Relaxed structures from a DFT study of interstitial Si at the C core of the basal 30° Shockley partial in SiC (P63mc)

They can include metastable forms and reference structures, such as a clean host or a free molecule. Learned potentials proposed many of the starting structures, and made any amorphous part.

The defect in the dipole's cell (C448Si449), relaxed in r2SCAN:
897
Lattice="19.1785 -20.1684 -0.681 18.2296 20.1684 0.7312 0 0 12.3107" pbc="T T T"
Si 20.819 -2.199 0.133
C 15.388 -0.332 0.079
C 17.269 -17.957 0.19
Si 20.834 -17.332 0.193
C 20.886 -15.441 0.248
C 20.899 -5.352 0.242
Si 19.107 -4.728 0.229
C 19.054 -2.834 0.158
C 24.433 -2.799 0.185
Si 15.487 -2.222 0.193
Si 26.209 -2.136 0.197
Si 11.879 0.286 0.173
C 15.552 -15.436 0.285
Si 19.111 -14.808 0.259
C 19.14 -12.913 0.291
C 24.497 -12.916 0.314
Si 15.585 -12.29 0.324
Si 20.923 -12.286 0.291
C 15.594 -10.406 0.324
C 20.932 -10.395 0.303
Si 17.369 -9.772 0.302
Si 22.713 -9.758 0.324
C 17.364 -7.88 0.285
C 22.707 -7.858 0.318
Si 15.584 -7.263 0.299
Si 20.919 -7.242 0.284
C 15.564 -5.378 0.272
Si 13.781 -4.76 0.311
Si 24.474 -4.694 0.278
C 13.737 -2.865 0.274
C 13.806 -12.906 0.364
C 10.259 -10.395 0.427
C 26.287 -10.398 0.384
Si 12.038 -9.778 0.376
C 12.036 -7.897 0.357
Si 10.257 -7.285 0.417
Si 26.285 -7.208 0.392
C 10.256 -5.409 0.429
C 26.282 -5.297 0.359
Si 28.071 -9.763 0.451
C 28.067 -7.852 0.477
Si 8.473 -4.803 0.517
Si 29.896 -4.697 0.543
Si 10.231 -2.372 0.481
C 31.674 -5.349 0.596
C 8.46 -2.943 0.608
C 29.94 -2.801 0.603
Si 5.021 -2.226 0.637
C 10.271 -0.455 0.597
C 3.231 -2.84 0.661
Si 31.753 -2.191 0.689
C 5.114 -0.321 0.724
C 31.879 -0.297 0.836
Si 3.342 0.313 0.761
Si 35.42 0.321 0.836
Si 8.656 0.349 0.894
Si 30.142 0.344 0.91
C 3.428 2.205 0.87
Si 7.025 2.824 0.946
C 8.821 2.183 1.023
C 30.202 2.241 1.025
Si 33.738 2.845 0.961
C 7.079 4.708 0.999
Si 5.293 5.353 0.965
Si 7.109 7.868 1.041
Si 28.48 2.97 1.142
Si 10.699 5.302 1.125
Si 32.017 5.373 1.069
C 10.69 7.216 1.124
C 28.49 4.825 1.163
Si 26.71 5.418 1.241
C 26.709 7.295 1.232
Si 12.474 7.857 1.207
Si 28.488 7.901 1.173
C 12.465 9.757 1.216
Si 24.927 10.395 1.228
C 24.93 12.276 1.223
Si 12.473 12.925 1.248
C 24.999 2.252 1.315
C 12.499 4.688 1.26
C 23.183 4.752 1.322
Si 16.079 5.35 1.328
Si 21.405 5.372 1.343
C 16.053 7.247 1.284
C 21.384 7.264 1.31
Si 17.829 7.876 1.304
Si 23.154 7.895 1.285
C 17.819 9.766 1.292
C 23.15 9.774 1.266
Si 14.25 10.392 1.262
Si 19.598 10.399 1.292
C 14.254 12.292 1.282
C 19.604 12.293 1.299
Si 17.829 12.916 1.308
Si 23.161 12.907 1.269
C 17.854 14.806 1.338
C 23.178 14.791 1.299
Si 16.082 15.439 1.338
Si 21.416 15.433 1.335
Si 25.074 0.352 1.437
C 14.346 2.187 1.425
C 19.708 2.215 1.428
Si 12.527 2.793 1.361
Si 17.92 2.836 1.427
Si 23.224 2.864 1.372
C 17.866 4.726 1.358
C 16.133 17.334 1.399
Si 17.923 17.964 1.415
C 23.344 -0.297 1.526
Si 19.808 0.32 1.533
C 18.002 19.859 1.492
C 18.06 -0.322 1.572
Si 14.499 0.29 1.622
C 19.93 -17.958 1.717
Si 18.164 -17.329 1.737
C 16.397 -2.848 1.731
C 21.732 -2.822 1.695
Si 18.152 -2.211 1.685
Si 23.502 -2.181 1.689
C 12.761 -0.363 1.737
C 18.214 -15.439 1.793
Si 16.445 -14.806 1.823
Si 21.786 -14.809 1.798
C 21.816 -12.911 1.829
Si 18.251 -12.289 1.834
C 18.261 -10.402 1.84
Si 20.039 -9.766 1.838
C 14.702 -7.89 1.848
C 20.032 -7.871 1.825
Si 18.249 -7.253 1.817
C 18.228 -5.365 1.78
C 23.583 -5.332 1.82
Si 16.444 -4.741 1.793
Si 21.784 -4.716 1.775
C 27.208 -2.72 1.816
Si 12.851 -2.251 1.824
C 16.471 -12.914 1.854
Si 12.924 -12.278 1.914
Si 23.603 -12.287 1.851
C 12.93 -10.402 1.906
C 23.609 -10.391 1.869
Si 14.706 -9.777 1.867
Si 25.393 -9.755 1.914
C 25.388 -7.844 1.92
Si 12.923 -7.28 1.885
Si 23.598 -7.227 1.861
C 12.913 -5.403 1.872
Si 27.192 -4.652 1.904
Si 9.366 -9.78 1.974
C 9.363 -7.905 1.962
Si 7.587 -7.29 2.028
Si 28.966 -7.221 2.034
Si 11.137 -4.798 1.97
C 11.116 -2.919 2.016
C 7.59 -5.423 2.057
C 28.976 -5.316 2.051
Si 5.835 -4.757 2.109
Si 7.634 -2.271 2.146
Si 29.052 -2.159 2.144
Si 32.582 -4.721 2.159
C 5.857 -2.861 2.175
C 32.632 -2.824 2.227
Si 2.351 -2.209 2.21
Si 34.431 -2.201 2.264
C 7.717 -0.361 2.284
C 2.427 -0.312 2.28
Si 0.668 0.319 2.308
Si 5.971 0.301 2.305
Si 27.636 0.549 2.347
C 34.519 -0.306 2.363
Si 32.761 0.329 2.4
C 6.107 2.19 2.449
Si 4.33 2.832 2.432
C 29.274 -0.293 2.455
C 32.844 2.219 2.495
C 4.387 4.723 2.488
Si 9.788 2.754 2.644
Si 31.091 2.86 2.566
C 9.792 4.662 2.635
C 31.125 4.748 2.614
Si 7.998 5.322 2.564
C 8.007 7.231 2.586
C 27.62 2.368 2.705
Si 29.37 5.416 2.694
C 29.377 7.292 2.703
Si 9.793 7.856 2.654
C 9.788 9.76 2.68
Si 11.57 10.396 2.746
Si 25.852 2.916 2.825
C 25.827 4.789 2.798
Si 13.399 5.333 2.801
Si 24.054 5.395 2.845
C 13.376 7.234 2.761
C 24.043 7.279 2.821
Si 15.156 7.868 2.811
Si 20.494 7.884 2.846
Si 25.818 7.9 2.778
C 15.145 9.761 2.807
C 20.486 9.77 2.829
C 25.816 9.773 2.759
Si 16.927 10.395 2.829
Si 22.263 10.4 2.809
C 11.57 12.303 2.772
C 16.932 12.292 2.842
C 22.268 12.289 2.81
Si 15.154 12.917 2.83
Si 20.497 12.915 2.838
C 11.606 2.135 2.896
C 22.358 2.229 2.93
C 15.193 4.715 2.868
C 20.528 4.735 2.893
Si 18.747 5.361 2.89
C 18.722 7.255 2.85
C 15.179 14.809 2.861
C 20.518 14.802 2.867
Si 18.75 15.436 2.886
C 18.796 17.331 2.942
C 26.055 -0.247 2.99
Si 22.448 0.335 3.046
C 17.044 2.207 2.977
Si 15.244 2.825 2.951
Si 20.579 2.847 2.952
C 15.438 -0.337 3.148
C 20.703 -0.311 3.092
Si 17.17 0.31 3.097
C 19.055 -2.834 3.238
Si 20.818 -2.198 3.213
C 17.267 -17.956 3.267
Si 20.827 -17.328 3.271
C 20.883 -15.438 3.326
Si 19.109 -14.807 3.337
C 15.573 -5.383 3.349
C 20.899 -5.353 3.321
Si 19.108 -4.729 3.308
C 13.767 -2.879 3.343
C 24.449 -2.786 3.262
Si 15.508 -2.226 3.265
Si 26.237 -2.117 3.281
Si 11.8 0.242 3.282
C 15.552 -15.435 3.362
C 13.807 -12.907 3.442
C 19.139 -12.912 3.368
C 24.498 -12.918 3.392
Si 15.585 -12.29 3.401
Si 20.923 -12.286 3.369
C 15.595 -10.408 3.401
C 20.932 -10.396 3.38
Si 17.371 -9.773 3.379
Si 22.713 -9.759 3.402
C 12.036 -7.903 3.435
C 17.367 -7.882 3.362
C 22.707 -7.86 3.396
Si 15.588 -7.266 3.377
Si 20.919 -7.243 3.362
C 26.284 -5.297 3.435
Si 13.794 -4.769 3.388
Si 24.48 -4.688 3.356
C 10.257 -10.396 3.505
C 26.288 -10.398 3.462
Si 12.038 -9.782 3.453
Si 28.071 -9.763 3.528
Si 10.252 -7.304 3.491
Si 26.286 -7.208 3.469
C 10.246 -5.441 3.503
C 28.068 -7.852 3.554
Si 8.477 -4.804 3.587
Si 29.895 -4.698 3.626
Si 10.239 -2.341 3.604
C 31.673 -5.349 3.675
C 8.474 -2.926 3.654
C 3.208 -2.846 3.739
C 29.936 -2.802 3.694
Si 4.981 -2.223 3.723
Si 31.749 -2.187 3.774
C 5.043 -0.324 3.802
Si 3.303 0.316 3.838
C 31.86 -0.293 3.932
Si 8.583 0.261 3.869
Si 35.42 0.322 3.911
C 3.416 2.207 3.948
Si 30.102 0.352 4.005
Si 7.028 2.809 4.026
Si 33.737 2.846 4.037
Si 5.295 5.35 4.043
C 10.215 -0.519 4.145
C 8.808 2.142 4.093
C 30.205 2.239 4.109
C 7.079 4.701 4.077
Si 32.017 5.373 4.146
Si 7.11 7.868 4.119
Si 28.474 2.926 4.229
C 28.486 4.8 4.245
Si 10.704 5.308 4.201
C 10.692 7.22 4.202
C 12.505 4.691 4.33
Si 26.712 5.412 4.319
C 26.709 7.29 4.31
Si 12.476 7.859 4.284
Si 28.487 7.902 4.251
C 12.466 9.758 4.294
C 23.148 9.772 4.343
Si 14.251 10.392 4.339
Si 24.925 10.392 4.307
C 24.926 12.271 4.303
Si 12.473 12.925 4.326
Si 23.157 12.904 4.346
C 24.999 2.261 4.39
Si 12.542 2.795 4.423
Si 23.225 2.865 4.447
C 17.867 4.726 4.437
C 23.182 4.752 4.4
Si 16.08 5.35 4.406
Si 21.405 5.372 4.42
C 16.053 7.247 4.362
C 21.383 7.263 4.387
Si 17.829 7.876 4.382
Si 23.153 7.893 4.362
C 17.819 9.766 4.37
Si 19.597 10.398 4.37
C 14.254 12.293 4.359
C 19.603 12.292 4.376
Si 17.828 12.915 4.385
C 17.852 14.805 4.415
C 23.169 14.787 4.376
Si 16.081 15.439 4.415
Si 21.406 15.429 4.412
Si 25.114 0.369 4.498
C 14.361 2.19 4.494
C 19.709 2.216 4.507
Si 17.921 2.836 4.506
C 16.131 17.334 4.475
Si 17.92 17.964 4.491
C 23.364 -0.288 4.588
Si 19.808 0.32 4.617
C 17.999 19.86 4.566
C 12.852 -0.372 4.744
C 18.061 -0.32 4.659
Si 14.546 0.293 4.661
C 19.924 -17.957 4.796
Si 18.161 -17.327 4.816
C 16.4 -2.847 4.813
C 21.736 -2.819 4.771
Si 18.155 -2.21 4.766
Si 23.507 -2.173 4.762
C 18.212 -15.438 4.871
Si 16.443 -14.805 4.902
Si 21.785 -14.807 4.875
C 16.47 -12.913 4.933
C 21.816 -12.91 4.906
Si 18.25 -12.289 4.912
Si 23.604 -12.289 4.929
C 18.26 -10.402 4.918
C 23.61 -10.392 4.947
Si 14.709 -9.781 4.945
Si 20.038 -9.766 4.916
C 14.709 -7.899 4.925
C 20.032 -7.871 4.903
Si 18.25 -7.254 4.895
Si 23.598 -7.227 4.937
C 12.933 -5.428 4.945
C 18.23 -5.366 4.859
C 23.584 -5.333 4.894
Si 16.446 -4.741 4.872
Si 21.786 -4.715 4.852
C 27.199 -2.73 4.897
Si 12.882 -2.271 4.88
Si 12.925 -12.278 4.991
C 12.931 -10.402 4.985
Si 25.393 -9.754 4.991
C 9.361 -7.907 5.042
C 25.389 -7.843 4.998
Si 12.933 -7.295 4.962
Si 11.157 -4.851 5.02
Si 27.189 -4.656 4.982
C 11.174 -3.02 5.024
Si 9.364 -9.782 5.054
Si 7.586 -7.287 5.102
Si 28.966 -7.222 5.112
C 7.587 -5.413 5.126
C 28.974 -5.32 5.13
Si 5.825 -4.761 5.183
Si 32.584 -4.722 5.236
C 5.836 -2.871 5.241
Si 7.599 -2.26 5.196
Si 29.023 -2.147 5.223
C 32.637 -2.827 5.303
Si 2.339 -2.209 5.291
Si 34.434 -2.201 5.342
C 7.595 -0.363 5.29
C 2.408 -0.312 5.364
C 34.528 -0.306 5.439
Si 0.656 0.32 5.39
Si 5.908 0.302 5.364
C 29.162 -0.263 5.516
Si 32.774 0.331 5.47
C 6.092 2.189 5.524
Si 4.323 2.836 5.509
C 32.848 2.22 5.572
Si 31.096 2.862 5.64
C 4.384 4.725 5.565
Si 8.003 5.317 5.636
Si 9.804 2.744 5.69
C 9.798 4.658 5.704
C 31.126 4.75 5.691
C 8.009 7.228 5.663
Si 9.794 7.858 5.73
C 27.591 2.371 5.778
Si 29.371 5.418 5.764
C 13.377 7.235 5.838
C 29.378 7.293 5.778
C 9.787 9.762 5.757
C 25.815 9.77 5.837
Si 11.571 10.397 5.823
C 11.57 12.303 5.85
C 10.242 -0.523 5.901
Si 25.837 2.927 5.9
C 15.193 4.715 5.947
C 25.822 4.796 5.878
Si 13.399 5.333 5.877
Si 24.051 5.398 5.923
C 18.721 7.255 5.928
C 24.041 7.281 5.899
Si 15.156 7.868 5.889
Si 20.494 7.883 5.924
Si 25.817 7.898 5.854
C 15.145 9.761 5.884
C 20.485 9.769 5.908
Si 16.927 10.395 5.907
Si 22.262 10.399 5.887
C 16.933 12.292 5.92
C 22.266 12.288 5.889
Si 15.154 12.916 5.908
Si 20.495 12.913 5.916
C 15.18 14.808 5.939
C 20.514 14.8 5.947
C 25.948 -0.285 6.047
C 11.641 2.156 5.954
C 22.361 2.229 6.008
Si 15.243 2.824 6.028
Si 20.58 2.847 6.031
C 20.529 4.735 5.972
Si 18.747 5.361 5.968
Si 18.747 15.435 5.965
C 18.788 17.33 6.022
Si 22.46 0.336 6.116
Si 27.59 0.553 6.142
C 17.041 2.207 6.056
C 15.416 -0.332 6.234
C 20.711 -0.311 6.17
Si 11.876 0.261 6.188
Si 17.158 0.311 6.184
C 17.267 -17.957 6.347
Si 20.824 -17.327 6.348
C 19.057 -2.833 6.318
C 24.433 -2.799 6.341
Si 15.504 -2.222 6.345
Si 20.821 -2.198 6.291
C 15.551 -15.435 6.441
C 20.882 -15.438 6.403
Si 19.109 -14.806 6.415
C 19.139 -12.912 6.446
Si 20.923 -12.286 6.447
C 17.366 -7.881 6.44
Si 20.92 -7.242 6.44
C 15.571 -5.38 6.427
C 20.9 -5.352 6.399
Si 19.109 -4.728 6.387
Si 24.474 -4.694 6.434
C 13.76 -2.871 6.423
Si 26.209 -2.136 6.352
C 13.806 -12.906 6.52
C 24.501 -12.921 6.469
Si 15.584 -12.29 6.481
C 15.594 -10.407 6.481
C 20.932 -10.395 6.458
C 26.288 -10.398 6.539
Si 12.038 -9.781 6.532
Si 17.37 -9.773 6.458
Si 22.713 -9.758 6.479
C 12.035 -7.901 6.512
C 22.707 -7.858 6.473
Si 15.587 -7.265 6.454
Si 26.285 -7.208 6.548
C 26.282 -5.297 6.514
Si 13.791 -4.764 6.465
Si 10.257 -2.336 6.487
C 10.258 -10.397 6.584
Si 28.071 -9.762 6.606
C 28.067 -7.852 6.632
Si 10.252 -7.3 6.571
C 10.248 -5.434 6.571
Si 8.48 -4.796 6.649
Si 29.896 -4.697 6.699
C 8.485 -2.913 6.683
Si 8.649 0.242 6.715
C 31.674 -5.349 6.752
C 3.205 -2.847 6.816
C 29.941 -2.8 6.759
Si 4.976 -2.225 6.797
Si 31.754 -2.191 6.845
C 5.019 -0.328 6.878
Si 3.291 0.316 6.919
C 31.88 -0.297 6.991
Si 35.418 0.321 6.994
C 3.412 2.208 7.025
Si 30.143 0.344 7.065
C 8.844 2.113 7.144
Si 7.042 2.793 7.089
Si 33.737 2.845 7.117
Si 5.299 5.344 7.118
C 30.202 2.241 7.18
C 7.088 4.69 7.15
Si 32.016 5.373 7.225
Si 7.11 7.868 7.195
Si 28.48 2.97 7.297
C 28.491 4.825 7.319
Si 10.705 5.314 7.272
C 10.693 7.224 7.277
Si 28.488 7.9 7.329
C 12.503 4.696 7.409
Si 26.71 5.417 7.397
C 16.053 7.247 7.44
C 26.709 7.293 7.388
Si 12.476 7.86 7.361
Si 23.153 7.894 7.44
C 12.466 9.759 7.371
C 17.818 9.766 7.448
C 23.148 9.772 7.422
Si 14.251 10.393 7.417
Si 19.597 10.398 7.448
Si 24.925 10.392 7.383
C 14.254 12.293 7.437
C 24.925 12.27 7.377
Si 12.474 12.925 7.403
Si 23.157 12.903 7.424
C 24.999 2.252 7.471
Si 12.539 2.802 7.498
Si 23.224 2.864 7.528
C 17.866 4.726 7.515
C 23.182 4.751 7.478
Si 16.078 5.35 7.484
Si 21.404 5.371 7.499
C 21.383 7.263 7.466
Si 17.829 7.876 7.46
C 19.603 12.292 7.456
Si 17.828 12.915 7.464
C 17.852 14.805 7.495
C 23.168 14.786 7.453
Si 16.081 15.439 7.494
Si 21.405 15.428 7.49
Si 25.075 0.352 7.593
C 14.35 2.192 7.572
C 19.706 2.215 7.585
Si 17.918 2.836 7.584
C 16.131 17.334 7.556
Si 17.92 17.964 7.573
C 18.056 -0.321 7.737
C 23.345 -0.297 7.683
Si 14.476 0.295 7.737
Si 19.806 0.32 7.694
C 17.998 19.86 7.653
Si 18.152 -2.21 7.844
Si 23.503 -2.181 7.846
C 12.715 -0.352 7.804
C 19.928 -17.958 7.875
Si 18.163 -17.328 7.894
C 18.213 -15.439 7.948
C 18.228 -5.365 7.937
Si 16.443 -4.739 7.95
Si 21.784 -4.716 7.932
C 16.396 -2.845 7.891
C 21.733 -2.822 7.852
Si 12.844 -2.244 7.946
Si 16.444 -14.806 7.979
Si 21.786 -14.809 7.951
C 16.471 -12.914 8.01
C 21.816 -12.911 7.983
Si 18.25 -12.289 7.99
Si 23.604 -12.287 8.005
C 18.261 -10.401 7.996
C 23.609 -10.391 8.024
Si 14.705 -9.776 8.023
Si 20.038 -9.766 7.994
C 14.701 -7.888 8.002
C 20.032 -7.87 7.98
Si 12.921 -7.277 8.038
Si 18.249 -7.252 7.973
Si 23.598 -7.227 8.017
C 12.91 -5.397 8.02
C 23.583 -5.332 7.975
C 27.208 -2.72 7.972
Si 12.924 -12.278 8.07
C 12.929 -10.401 8.063
Si 9.366 -9.779 8.132
Si 25.393 -9.755 8.069
C 9.364 -7.903 8.12
C 25.389 -7.844 8.076
Si 11.133 -4.788 8.079
Si 27.192 -4.652 8.059
C 11.107 -2.899 8.053
Si 7.587 -7.288 8.174
Si 28.967 -7.221 8.189
C 7.591 -5.42 8.191
C 28.977 -5.316 8.206
Si 7.628 -2.272 8.242
C 7.678 -0.365 8.237
Si 5.833 -4.759 8.256
Si 32.582 -4.721 8.315
C 5.854 -2.864 8.306
Si 29.052 -2.159 8.299
C 32.632 -2.824 8.383
Si 2.35 -2.209 8.374
Si 34.431 -2.201 8.422
Si 5.944 0.295 8.39
C 2.421 -0.312 8.454
C 34.519 -0.306 8.521
Si 0.665 0.319 8.474
Si 27.636 0.549 8.503
C 29.275 -0.293 8.61
Si 32.761 0.329 8.557
C 6.106 2.185 8.591
Si 4.329 2.831 8.58
C 4.388 4.722 8.641
C 32.844 2.219 8.651
Si 9.805 2.77 8.749
Si 31.092 2.86 8.722
Si 8 5.324 8.71
C 8.008 7.232 8.739
C 9.797 4.673 8.773
C 31.125 4.748 8.77
Si 9.794 7.857 8.808
C 9.788 9.761 8.835
C 27.62 2.368 8.861
Si 29.37 5.416 8.85
C 13.375 7.235 8.917
C 29.377 7.292 8.86
Si 25.818 7.9 8.933
C 25.816 9.773 8.915
Si 11.571 10.397 8.901
C 11.57 12.303 8.927
C 11.626 2.172 9.037
Si 25.852 2.917 8.981
C 15.19 4.714 9.024
C 20.527 4.735 9.05
C 25.828 4.789 8.954
Si 13.396 5.334 8.956
Si 18.746 5.36 9.046
Si 24.055 5.395 9.001
C 18.721 7.255 9.006
C 24.043 7.28 8.977
Si 15.156 7.868 8.967
Si 20.494 7.884 9.002
C 15.145 9.761 8.962
C 20.486 9.769 8.986
Si 16.927 10.395 8.985
Si 22.263 10.4 8.966
C 16.932 12.292 8.998
C 22.268 12.289 8.968
Si 15.154 12.917 8.986
Si 20.496 12.914 8.995
C 15.179 14.809 9.018
C 20.517 14.802 9.027
Si 18.75 15.436 9.044
C 26.056 -0.247 9.146
C 17.035 2.206 9.133
C 22.357 2.229 9.086
Si 15.237 2.822 9.107
Si 20.577 2.847 9.109
C 18.796 17.331 9.102
C 20.701 -0.312 9.25
Si 22.447 0.335 9.203
C 15.384 -0.332 9.299
Si 11.819 0.288 9.324
Si 17.139 0.309 9.252
C 17.268 -17.957 9.424
Si 20.833 -17.331 9.426
C 19.052 -2.834 9.396
C 24.45 -2.786 9.418
Si 15.487 -2.222 9.416
Si 20.816 -2.199 9.37
Si 26.238 -2.117 9.436
C 15.552 -15.435 9.518
C 20.886 -15.44 9.481
Si 19.111 -14.808 9.492
C 19.14 -12.913 9.524
C 24.497 -12.914 9.547
Si 20.923 -12.286 9.524
C 20.932 -10.396 9.536
Si 17.369 -9.772 9.535
C 17.363 -7.879 9.517
Si 15.583 -7.261 9.532
Si 20.919 -7.242 9.518
C 15.563 -5.376 9.503
C 20.898 -5.352 9.477
Si 13.781 -4.757 9.541
Si 19.106 -4.728 9.465
Si 24.48 -4.688 9.511
C 13.737 -2.861 9.489
C 13.807 -12.906 9.598
Si 15.585 -12.289 9.557
C 15.594 -10.406 9.556
C 26.288 -10.397 9.617
Si 12.038 -9.777 9.608
Si 22.713 -9.759 9.556
C 12.036 -7.896 9.589
C 22.706 -7.859 9.551
Si 10.258 -7.285 9.644
Si 26.286 -7.208 9.624
C 10.255 -5.41 9.645
C 26.284 -5.297 9.59
Si 10.22 -2.358 9.631
C 10.175 -0.455 9.604
C 10.258 -10.393 9.662
Si 28.071 -9.763 9.684
C 28.068 -7.852 9.709
Si 8.473 -4.808 9.72
C 8.46 -2.95 9.731
Si 8.546 0.412 9.661
C 31.673 -5.349 9.83
Si 29.894 -4.698 9.781
C 29.936 -2.802 9.849
C 3.23 -2.841 9.894
Si 5.021 -2.226 9.884
Si 31.748 -2.187 9.93
C 5.106 -0.322 9.957
Si 3.337 0.312 9.997
C 31.86 -0.293 10.088
Si 35.422 0.321 10.071
C 3.427 2.205 10.103
Si 30.102 0.352 10.16
C 8.805 2.19 10.197
Si 7.019 2.836 10.164
Si 33.738 2.845 10.193
C 7.076 4.716 10.226
Si 5.292 5.357 10.196
C 30.205 2.239 10.265
Si 32.018 5.373 10.302
Si 7.109 7.869 10.273
Si 28.474 2.926 10.384
C 28.486 4.801 10.4
Si 10.702 5.308 10.354
C 10.69 7.219 10.357
Si 12.474 7.857 10.44
Si 28.488 7.904 10.407
C 12.465 9.757 10.449
C 24.998 2.261 10.545
C 12.501 4.696 10.49
Si 26.712 5.413 10.475
C 16.052 7.246 10.518
C 21.384 7.264 10.543
C 26.71 7.292 10.465
Si 17.828 7.876 10.538
Si 23.154 7.895 10.517
C 17.818 9.765 10.526
C 23.15 9.774 10.499
Si 14.25 10.392 10.495
Si 19.598 10.399 10.526
Si 24.927 10.397 10.461
C 14.254 12.292 10.515
C 19.604 12.292 10.534
C 24.93 12.277 10.456
Si 12.473 12.925 10.481
Si 17.829 12.915 10.542
Si 23.161 12.908 10.502
C 23.178 14.791 10.531
Si 12.535 2.803 10.584
Si 23.225 2.865 10.602
C 17.864 4.725 10.593
C 23.182 4.753 10.555
Si 16.076 5.349 10.562
Si 21.405 5.372 10.575
C 17.854 14.805 10.573
Si 16.082 15.439 10.572
Si 21.416 15.433 10.568
C 16.133 17.334 10.633
C 23.364 -0.289 10.742
Si 25.114 0.37 10.653
C 14.347 2.192 10.654
C 19.703 2.215 10.663
Si 17.915 2.835 10.662
Si 17.923 17.964 10.65
C 18.002 19.859 10.73
C 18.042 -0.321 10.81
Si 14.484 0.294 10.828
Si 19.797 0.319 10.77
C 21.736 -2.819 10.926
Si 18.143 -2.21 10.92
Si 23.507 -2.173 10.917
C 12.743 -0.351 10.913
C 19.933 -17.96 10.952
Si 18.166 -17.33 10.971
C 18.215 -15.44 11.026
Si 21.786 -14.807 11.03
C 18.223 -5.364 11.014
C 23.584 -5.333 11.049
Si 16.437 -4.738 11.027
Si 21.785 -4.715 11.008
C 16.382 -2.843 10.967
Si 12.853 -2.251 11.038
Si 16.445 -14.806 11.057
C 16.471 -12.914 11.088
C 21.816 -12.91 11.062
Si 12.925 -12.277 11.146
Si 18.251 -12.289 11.068
Si 23.602 -12.285 11.084
C 12.93 -10.4 11.14
C 18.26 -10.401 11.073
C 23.609 -10.39 11.102
Si 14.707 -9.778 11.1
Si 20.038 -9.766 11.072
Si 25.393 -9.754 11.147
C 14.705 -7.893 11.08
C 20.031 -7.87 11.058
Si 12.928 -7.284 11.117
Si 18.247 -7.252 11.05
Si 23.598 -7.227 11.093
C 12.92 -5.414 11.101
Si 27.19 -4.656 11.137
C 27.199 -2.73 11.053
Si 9.368 -9.773 11.209
C 9.369 -7.893 11.197
C 25.389 -7.843 11.153
Si 11.149 -4.805 11.176
C 11.149 -2.948 11.178
Si 7.592 -7.281 11.257
Si 28.966 -7.222 11.267
C 7.599 -5.408 11.281
C 28.974 -5.32 11.285
Si 5.84 -4.75 11.339
Si 7.715 -2.274 11.343
Si 9.599 -0.772 11.287
Si 32.584 -4.722 11.392
C 5.885 -2.866 11.397
Si 2.36 -2.209 11.447
Si 29.023 -2.147 11.378
C 7.755 -0.316 11.403
C 32.637 -2.827 11.458
Si 34.434 -2.201 11.497
C 2.44 -0.312 11.523
Si 0.675 0.318 11.547
Si 6 0.325 11.508
C 34.526 -0.306 11.595
Si 32.773 0.331 11.626
C 29.162 -0.263 11.671
C 6.112 2.208 11.675
C 32.848 2.22 11.728
Si 4.331 2.838 11.662
C 4.386 4.727 11.72
Si 9.791 2.743 11.848
Si 31.096 2.862 11.795
C 31.127 4.75 11.847
Si 7.997 5.323 11.792
C 8.007 7.231 11.818
C 27.591 2.372 11.934
C 9.79 4.655 11.857
Si 29.372 5.419 11.919
C 29.378 7.294 11.933
Si 9.793 7.856 11.887
C 9.787 9.76 11.913
C 25.822 4.796 12.033
Si 13.395 5.331 12.037
C 13.375 7.233 11.996
Si 15.155 7.867 12.045
Si 25.819 7.902 12.01
C 15.144 9.76 12.04
C 25.818 9.776 11.992
Si 11.57 10.396 11.979
Si 22.264 10.402 12.043
C 11.57 12.303 12.005
C 22.27 12.291 12.044
C 11.623 2.157 12.119
Si 25.837 2.928 12.055
C 15.189 4.713 12.104
C 20.529 4.735 12.126
Si 18.747 5.36 12.123
Si 24.051 5.399 12.078
C 18.722 7.255 12.083
C 24.043 7.283 12.054
Si 20.495 7.884 12.079
C 20.487 9.77 12.063
Si 16.927 10.395 12.062
C 16.932 12.291 12.075
Si 15.154 12.916 12.063
Si 20.498 12.916 12.072
C 15.18 14.808 12.095
C 20.521 14.804 12.103
Si 18.753 15.437 12.12
C 25.948 -0.285 12.202
C 17.034 2.205 12.213
C 22.361 2.229 12.163
Si 15.235 2.821 12.188
Si 20.579 2.846 12.185
C 18.802 17.332 12.178
C 20.709 -0.312 12.32
Si 17.141 0.309 12.335
Si 22.458 0.335 12.269
Si 27.59 0.553 12.297
